Relaxed surfaces of Ni3Cu (I4/mmm)

Miller indices refer to the conventional cell with roughly a = 3.5 Å, c = 6.9 Å. A slab's termination, or an adsorbate's site, needn't be the most stable one. Unless it was free, the lattice is the bulk crystal's, which may come from another functional.

A (100) slab (6 Cu and 18 Ni atoms, net moment 12.1 μB), relaxed in r2SCAN:
24
Lattice="3.5069 0 0 0 6.9664 0 0 0 22.9072" pbc="T T F"
Cu 0 3.483 7.028
Ni 0 0 7.144
Ni 1.753 1.692 7.133
Ni 1.753 5.275 7.133
Ni 0 1.752 8.797
Ni 1.753 3.483 8.779
Ni 0 5.214 8.797
Cu 1.753 0 8.866
Ni 0 0 10.588
Ni 1.753 1.748 10.581
Cu 0 3.483 10.565
Ni 1.753 5.218 10.581
Cu 1.753 0 12.343
Ni 0 1.735 12.326
Ni 1.753 3.483 12.32
Ni 0 5.232 12.326
Cu 0 3.483 14.041
Ni 0 0 14.128
Ni 1.753 1.731 14.111
Ni 1.753 5.235 14.111
Ni 0 1.791 15.774
Ni 1.753 3.483 15.764
Ni 0 5.175 15.774
Cu 1.753 0 15.879

A (312) slab (10 Cu and 30 Ni atoms, net moment 20.3 μB), relaxed in r2SCAN:
40
Lattice="4.2757 0 0 -1.4768 9.4811 0 0 0 23.6504" pbc="T T F"
Cu 1.389 4.747 7.108
Ni 0.017 0.021 7.207
Ni 0.623 2.381 7.185
Ni 2.105 7.123 7.196
Cu 2.778 1.717 8.041
Ni 3.532 4.098 8.116
Ni -0.038 6.468 8.111
Ni 0.672 8.809 8.081
Ni 0.696 1.074 9.193
Ni 1.41 3.448 9.18
Ni 2.106 5.808 9.182
Cu 2.828 8.181 9.23
Ni 2.829 0.421 10.226
Ni 3.529 2.792 10.218
Cu -0.037 5.166 10.234
Ni 0.671 7.532 10.242
Cu 1.395 2.151 11.295
Ni 2.099 4.518 11.297
Ni 2.805 6.88 11.309
Ni -0.773 9.26 11.317
Ni 3.534 1.495 12.333
Ni -0.044 3.875 12.341
Ni 0.661 6.237 12.354
Cu 1.365 8.604 12.355
Ni 1.408 0.852 13.424
Ni 2.089 3.223 13.408
Cu 2.797 5.588 13.416
Ni -0.769 7.963 13.432
Cu -0.068 2.574 14.42
Ni 3.541 0.199 14.458
Ni 0.654 4.947 14.468
Ni 1.351 7.307 14.471
Ni 2.799 4.286 15.539
Ni -0.772 6.657 15.535
Ni 2.088 1.946 15.569
Cu -0.017 9.038 15.609
Ni -0.056 1.253 16.443
Ni 0.655 3.631 16.455
Cu 1.371 6.008 16.542
Ni 2.137 8.374 16.466

A (213) slab (16 Cu and 48 Ni atoms, net moment 32.7 μB), relaxed in r2SCAN:
64
Lattice="4.2757 0 0 -1.3994 15.4173 0 0 0 24.5374" pbc="T T F"
Cu 1.414 14.921 7.162
Ni 0.666 0.709 7.501
Ni 2.112 8.433 7.535
Ni 2.827 1.87 7.791
Ni -0.002 9.578 7.827
Ni 0.689 3.058 8.083
Ni 2.129 10.766 8.086
Cu 2.83 4.276 8.302
Cu -0.005 11.997 8.279
Ni 0.692 5.445 8.7
Ni 2.13 13.141 8.699
Ni 2.83 6.632 9.003
Ni -0.025 14.332 9.005
Ni 0.675 7.807 9.303
Ni 3.535 0.122 9.359
Cu 1.401 1.33 9.718
Cu 2.834 9.023 9.724
Ni 3.535 2.554 9.997
Ni 0.694 10.251 9.991
Ni 1.413 3.741 10.307
Ni 2.852 11.442 10.31
Ni 3.548 4.933 10.617
Ni 0.707 12.631 10.619
Cu 1.409 6.13 10.96
Cu 2.843 13.828 10.972
Ni 3.544 7.31 11.3
Ni 0.699 15.017 11.298
Ni -0.049 0.808 11.623
Ni 1.384 8.511 11.626
Ni 2.095 2.008 11.959
Ni -0.743 9.707 11.961
Cu -0.038 3.203 12.272
Cu 1.399 10.902 12.266
Ni 2.104 4.397 12.577
Ni -0.735 12.096 12.578
Ni -0.023 5.594 12.912
Ni 1.41 13.297 12.915
Ni 2.092 6.795 13.238
Ni -0.738 14.505 13.239
Cu 2.793 0.276 13.566
Cu -0.049 7.974 13.577
Ni 0.654 1.473 13.918
Ni 2.089 9.172 13.92
Ni 2.785 2.663 14.227
Ni -0.052 10.363 14.23
Ni 0.667 3.854 14.547
Ni 2.102 11.551 14.541
Cu 2.802 5.081 14.813
Cu -0.04 12.775 14.82
Ni 0.686 6.298 15.235
Ni 2.101 13.983 15.178
Ni 2.806 7.472 15.535
Ni -0.013 15.19 15.532
Ni 3.506 0.964 15.839
Ni 0.669 8.659 15.838
Cu 2.807 9.829 16.236
Cu 1.366 2.108 16.258
Ni 3.507 3.338 16.451
Ni 0.672 11.047 16.454
Ni 1.363 4.527 16.711
Ni 2.81 12.235 16.747
Ni 3.525 5.672 17.002
Ni 0.695 13.396 17.037
Cu 2.823 14.601 17.376

A (213) slab (8 Cu and 24 Ni atoms, net moment 16.4 μB), relaxed in r2SCAN with the first 12 atoms held:
32
Lattice="4.2757 0 0 1.4381 7.7086 0 0 0 24.2125" pbc="T T F"
Ni 1.399 3.727 10.319
Ni 3.537 4.924 10.644
Cu 1.399 6.12 10.969
Ni 3.537 7.317 11.294
Ni 4.237 0.805 11.619
Ni 2.099 2.001 11.944
Cu 4.237 3.198 12.269
Ni 2.099 4.395 12.594
Ni 4.237 5.591 12.919
Ni 2.099 6.788 13.243
Cu 2.799 0.276 13.568
Ni 0.661 1.472 13.893
Cu 4.247 7.207 7.161
Ni 0.662 0.705 7.492
Ni 2.825 1.866 7.781
Ni 0.688 3.056 8.081
Cu 2.825 4.275 8.294
Ni 4.957 5.427 8.706
Ni 2.806 6.616 9.004
Ni 3.532 0.118 9.354
Cu 1.398 1.325 9.705
Ni 3.529 2.551 9.99
Ni 2.791 2.661 14.222
Ni 4.942 3.856 14.545
Cu 2.802 5.078 14.822
Ni 4.963 6.299 15.235
Ni 2.81 7.476 15.523
Ni 3.51 0.957 15.824
Cu 1.371 2.114 16.224
Ni 3.512 3.337 16.452
Ni 1.361 4.525 16.712
Ni 3.525 5.676 17.003

A (323) slab (12 Cu and 36 Ni atoms, net moment 24.8 μB), relaxed in r2SCAN with the first 18 atoms held:
48
Lattice="6.5482 0 0 -2.7667 7.2921 0 0 0 24.6812" pbc="T T F"
Ni 2.335 1.752 10.434
Cu 0 2.53 10.658
Ni 4.213 3.308 10.883
Ni 1.878 4.086 11.107
Ni -0.457 4.863 11.331
Cu 3.756 5.641 11.556
Ni 1.421 6.419 11.78
Ni -0.914 7.197 12.004
Ni 6.066 0.683 12.228
Cu 3.731 1.461 12.453
Ni 1.396 2.239 12.677
Ni -0.939 3.017 12.901
Ni 3.274 3.795 13.126
Cu 0.939 4.573 13.35
Ni -1.396 5.35 13.574
Ni 2.817 6.128 13.798
Ni 0.482 6.906 14.023
Cu 0.914 0.392 14.247
Cu -0.899 4.698 7.149
Ni 3.33 5.542 7.408
Ni 0.996 6.234 7.616
Ni -1.367 7.005 7.793
Cu 5.603 0.542 7.917
Ni 3.269 1.245 8.227
Ni 0.945 2.014 8.452
Ni 5.159 2.812 8.65
Cu 2.816 3.582 8.779
Ni 0.502 4.339 9.067
Ni -1.85 5.12 9.326
Ni 2.357 5.92 9.548
Cu 0.019 6.694 9.793
Ni 0.445 0.196 9.98
Ni 4.673 0.971 10.204
Ni 5.122 1.155 14.479
Ni 2.787 1.951 14.699
Ni 0.465 2.729 14.923
Cu 4.678 3.519 15.103
Ni 2.335 4.297 15.353
Ni -0.023 5.103 15.602
Ni 4.226 5.854 15.859
Cu 1.892 6.622 16.12
Ni 2.314 0.094 16.247
Ni -0.032 0.903 16.439
Ni 4.197 1.665 16.676
Cu 1.848 2.365 16.984
Ni -0.49 3.221 17.076
Ni 3.686 3.947 17.25
Ni 1.384 4.664 17.462

A (314) slab (11 Cu and 33 Ni atoms, net moment 22.4 μB), relaxed in r2SCAN:
44
Lattice="4.2757 0 0 -1.3994 10.7103 0 0 0 24.4298" pbc="T T F"
Ni 0.667 0.423 7.23
Cu -0.015 6.908 7.605
Ni 2.828 1.523 7.651
Ni 0.684 2.675 8.048
Ni 2.111 8.068 8.072
Cu 2.828 3.871 8.384
Ni -0.014 9.186 8.474
Ni 0.689 4.964 8.929
Ni 2.11 10.308 8.924
Ni 2.813 6.116 9.363
Cu 1.39 0.753 9.475
Ni 3.529 1.935 9.88
Ni 0.705 7.272 9.865
Ni 1.411 3.082 10.333
Cu 2.848 8.425 10.365
Ni 3.544 4.227 10.775
Ni 0.701 9.568 10.834
Ni 4.221 0.008 11.302
Cu 1.409 5.373 11.261
Ni -0.734 6.513 11.731
Ni 2.095 1.157 11.773
Cu -0.039 2.307 12.215
Ni 1.399 7.662 12.215
Ni 2.103 3.457 12.657
Ni -0.743 8.811 12.699
Ni -0.023 4.606 13.128
Cu 1.39 9.951 13.169
Ni 2.098 5.756 13.596
Ni 0.654 0.387 13.655
Ni 2.787 1.532 14.097
Cu -0.049 6.899 14.065
Ni 0.67 2.679 14.55
Ni 2.094 8.052 14.565
Cu 2.808 3.861 14.955
Ni -0.014 9.208 15.066
Ni 0.689 5.016 15.506
Ni 2.11 10.36 15.501
Cu 1.371 0.742 16.046
Ni 2.813 6.138 15.956
Ni 3.514 1.938 16.382
Ni 0.688 7.256 16.358
Ni 1.371 3.091 16.778
Cu 2.814 8.416 16.825
Ni 3.532 4.191 17.2

A (116) slab (10 Cu and 30 Ni atoms, net moment 20.5 μB), relaxed in r2SCAN:
40
Lattice="4.9595 0 0 0 8.2143 0 0 0 23.6036" pbc="T T F"
Cu 2.48 8.201 7.127
Ni 0 0.093 7.213
Ni 1.216 4.086 7.182
Ni 3.743 4.086 7.182
Cu 0 6.006 8.014
Ni 1.245 1.884 8.083
Ni 3.714 1.884 8.083
Ni 2.48 5.93 8.111
Ni 0 3.728 9.179
Cu 2.48 3.7 9.215
Ni 1.249 7.808 9.179
Ni 3.711 7.808 9.179
Cu 0 1.482 10.202
Ni 2.48 1.466 10.221
Ni 1.234 5.588 10.208
Ni 3.725 5.588 10.208
Ni 1.239 3.336 11.294
Ni 3.721 3.336 11.294
Cu 2.48 7.436 11.288
Ni 0 7.454 11.275
Ni 1.241 1.095 12.309
Ni 3.718 1.095 12.309
Cu 0 5.21 12.315
Ni 2.48 5.192 12.329
Cu 2.48 2.949 13.401
Ni 0 2.965 13.383
Ni 1.245 7.057 13.395
Ni 3.714 7.057 13.395
Cu 0 0.731 14.389
Ni 2.48 0.703 14.425
Ni 1.231 4.838 14.425
Ni 3.729 4.838 14.425
Ni 1.235 2.547 15.52
Ni 3.725 2.547 15.52
Ni 0 6.716 15.493
Cu 2.48 6.64 15.59
Ni 1.264 0.345 16.421
Ni 3.696 0.345 16.421
Ni 2.48 4.338 16.391
Cu 0 4.445 16.477

A (301) slab (18 Cu and 54 Ni atoms, net moment 35.9 μB), relaxed in r2SCAN:
72
Lattice="3.5069 0 0 0 21.1915 0 0 0 24.5156" pbc="T T F"
Cu 0 3.506 7.134
Ni 1.753 5.199 7.493
Ni 0 15.765 7.478
Ni 0 6.858 7.744
Ni 1.753 17.436 7.754
Ni 1.753 8.53 7.998
Ni 0 19.109 7.995
Cu 0 10.314 8.185
Cu 1.753 20.887 8.175
Ni 0 1.444 8.527
Ni 1.753 12.065 8.56
Ni 1.753 3.13 8.769
Ni 0 13.731 8.782
Ni 1.753 15.402 9.037
Ni 0 4.875 9.116
Cu 0 17.158 9.428
Cu 1.753 6.593 9.452
Ni 0 8.323 9.652
Ni 1.753 18.908 9.653
Ni 1.753 10.034 9.911
Ni 0 20.62 9.9
Ni 1.753 1.139 10.19
Ni 0 11.736 10.205
Cu 0 2.864 10.531
Cu 1.753 13.459 10.535
Ni 1.753 4.567 10.843
Ni 0 15.15 10.812
Ni 0 6.293 11.14
Ni 1.753 16.869 11.113
Ni 1.753 8.028 11.416
Ni 0 18.6 11.394
Cu 0 9.742 11.675
Cu 1.753 20.325 11.657
Ni 0 0.85 11.945
Ni 1.753 11.449 11.962
Ni 1.753 2.565 12.258
Ni 0 13.16 12.258
Ni 0 4.28 12.57
Ni 1.753 14.872 12.554
Cu 0 16.579 12.841
Cu 1.753 5.995 12.858
Ni 0 7.721 13.121
Ni 1.753 18.293 13.1
Ni 1.753 9.452 13.403
Ni 0 20.028 13.376
Ni 1.753 0.562 13.672
Ni 0 11.17 13.703
Cu 0 2.265 13.984
Cu 1.753 12.862 13.981
Ni 1.753 3.991 14.325
Ni 0 14.585 14.311
Ni 0 5.701 14.615
Ni 1.753 16.286 14.605
Ni 1.753 7.413 14.863
Ni 0 17.998 14.863
Cu 0 9.163 15.088
Cu 1.753 19.727 15.064
Ni 0 0.254 15.4
Ni 1.753 10.919 15.478
Ni 1.753 2 15.747
Ni 0 12.59 15.734
Ni 0 3.685 15.988
Ni 1.753 14.256 15.955
Cu 1.753 5.433 16.34
Cu 0 16.006 16.331
Ni 0 7.212 16.521
Ni 1.753 17.791 16.518
Ni 1.753 8.884 16.762
Ni 0 19.463 16.772
Ni 0 10.556 17.037
Ni 1.753 21.121 17.022
Cu 0 1.623 17.382

A (301) slab (9 Cu and 27 Ni atoms, net moment 17.7 μB), relaxed in r2SCAN with the first 14 atoms held:
36
Lattice="3.5069 0 0 -1.7534 10.5957 0 0 0 24.2274" pbc="T T F"
Ni 1.753 1.137 10.24
Cu 0 2.855 10.529
Ni 1.753 4.572 10.817
Ni 0 6.29 11.105
Ni 1.753 8.008 11.393
Cu 0 9.725 11.681
Ni 0 0.847 11.97
Ni 1.753 2.565 12.258
Ni 0 4.282 12.546
Cu 1.753 6 12.834
Ni 0 7.717 13.122
Ni 1.753 9.435 13.411
Ni 1.753 0.557 13.699
Cu 0 2.275 13.987
Cu 0 3.476 7.13
Ni 1.753 5.177 7.475
Ni 0 6.851 7.724
Ni 1.753 8.536 7.99
Cu 0 10.311 8.194
Ni 0 1.434 8.551
Ni 1.753 3.112 8.767
Ni 0 4.865 9.095
Cu 1.753 6.588 9.421
Ni 0 8.318 9.641
Ni 1.753 10.025 9.921
Ni 1.753 3.995 14.307
Ni 0 5.693 14.601
Ni 1.753 7.401 14.861
Cu 0 9.153 15.091
Ni 0 0.318 15.473
Ni 1.753 1.991 15.725
Ni 0 3.665 15.956
Cu 1.753 5.414 16.329
Ni 0 7.197 16.516
Ni 1.753 8.877 16.76
Ni 0 10.553 17.034

A (113) slab (13 Cu and 39 Ni atoms, net moment 26.7 μB), relaxed in r2SCAN with the first 20 atoms held:
52
Lattice="4.9595 0 0 2.4797 10.1918 0 0 0 24.7336" pbc="T T F"
Ni 1.24 0.856 10.46
Ni 3.72 0.856 10.46
Ni 2.48 2.952 10.884
Cu 4.959 2.952 10.884
Ni 1.24 5.047 11.307
Ni 3.72 5.047 11.307
Ni 2.48 7.143 11.731
Cu 4.959 7.143 11.731
Ni 3.72 9.238 12.155
Ni 6.199 9.238 12.155
Cu 2.48 1.142 12.579
Ni 4.959 1.142 12.579
Ni 1.24 3.237 13.002
Ni 3.72 3.237 13.002
Cu 2.48 5.333 13.426
Ni 4.959 5.333 13.426
Ni 3.72 7.428 13.85
Ni 6.199 7.428 13.85
Cu 2.48 9.524 14.274
Ni 4.959 9.524 14.274
Ni 1.214 4.504 7.183
Ni 3.745 4.504 7.183
Cu 4.959 6.599 7.447
Ni 2.48 6.561 7.564
Ni 3.713 8.651 7.963
Ni 6.206 8.651 7.963
Cu 2.48 0.57 8.295
Ni 4.959 0.551 8.387
Ni 1.232 2.643 8.732
Ni 3.728 2.643 8.732
Cu 2.48 4.732 9.226
Ni 4.959 4.733 9.19
Ni 3.728 6.854 9.614
Ni 6.191 6.854 9.614
Ni 4.959 8.967 10.04
Cu 2.48 8.946 10.061
Ni 1.247 1.432 14.708
Ni 3.713 1.432 14.708
Ni 2.48 3.516 15.107
Cu 4.959 3.54 15.1
Ni 3.711 5.652 15.529
Ni 6.208 5.652 15.529
Ni 2.48 7.758 15.972
Cu 4.959 7.745 16.062
Ni 3.714 9.839 16.368
Ni 6.205 9.839 16.368
Ni 4.959 1.717 16.762
Cu 2.48 1.704 16.872
Ni 1.25 3.802 17.195
Ni 3.709 3.802 17.195
Ni 4.959 5.777 17.544
Cu 2.48 5.899 17.604

A (101) slab (4 Cu and 12 Ni atoms, net moment 7.9 μB), relaxed in r2SCAN with the first 6 atoms held:
16
Lattice="3.5069 0 0 -1.7534 3.8997 0 0 0 25.8865" pbc="T T F"
Ni 1.753 3.09 10.985
Ni 1.753 0.746 11.769
Ni 0 2.302 12.552
Cu 1.753 3.857 13.335
Ni 1.753 1.513 14.118
Ni 0 3.069 14.901
Cu 0 3.1 7.14
Ni 0 0.741 7.924
Ni 1.753 2.296 8.606
Ni 0 3.884 9.421
Cu 0 1.547 10.219
Ni 0 0.717 15.681
Cu 1.753 2.271 16.446
Ni 0 3.859 17.298
Ni 0 1.5 18.017
Ni 1.753 3.069 18.696

A (201) slab (13 Cu and 39 Ni atoms, net moment 25.7 μB), relaxed in r2SCAN:
52
Lattice="3.5069 0 0 0 14.3674 0 0 0 25.1927" pbc="T T F"
Ni 1.753 5.074 7.207
Ni 0 6.718 7.612
Cu 1.753 14.003 7.55
Ni 0 1.297 8.026
Ni 1.753 8.366 7.983
Ni 1.753 2.938 8.349
Cu 0 10.123 8.3
Ni 0 4.588 8.731
Ni 1.753 11.841 8.785
Ni 0 13.505 9.156
Cu 1.753 6.309 9.259
Ni 1.753 0.844 9.63
Ni 0 8.038 9.621
Ni 1.753 9.726 9.999
Cu 0 2.535 10.08
Ni 0 11.407 10.42
Ni 1.753 4.195 10.476
Ni 0 5.891 10.91
Cu 1.753 13.096 10.894
Ni 0 0.399 11.332
Ni 1.753 7.601 11.33
Cu 0 9.299 11.729
Ni 1.753 2.076 11.761
Ni 0 3.775 12.186
Ni 1.753 10.979 12.152
Cu 1.753 5.472 12.596
Ni 0 12.655 12.596
Ni 0 7.168 13.007
Ni 1.753 14.332 13.041
Ni 1.753 8.868 13.432
Cu 0 1.645 13.464
Ni 1.753 3.343 13.862
Ni 0 10.544 13.861
Ni 0 5.053 14.283
Cu 1.753 12.215 14.299
Ni 1.753 6.749 14.717
Ni 0 13.904 14.773
Cu 0 8.408 15.112
Ni 1.753 1.217 15.193
Ni 0 2.906 15.571
Ni 1.753 10.1 15.562
Cu 1.753 4.635 15.934
Ni 0 11.806 16.037
Ni 1.753 13.47 16.407
Ni 0 6.356 16.462
Ni 1.753 8.006 16.844
Cu 0 0.82 16.892
Ni 1.753 2.578 17.21
Ni 0 9.647 17.166
Ni 0 4.226 17.581
Cu 1.753 11.308 17.643
Ni 1.753 5.87 17.986
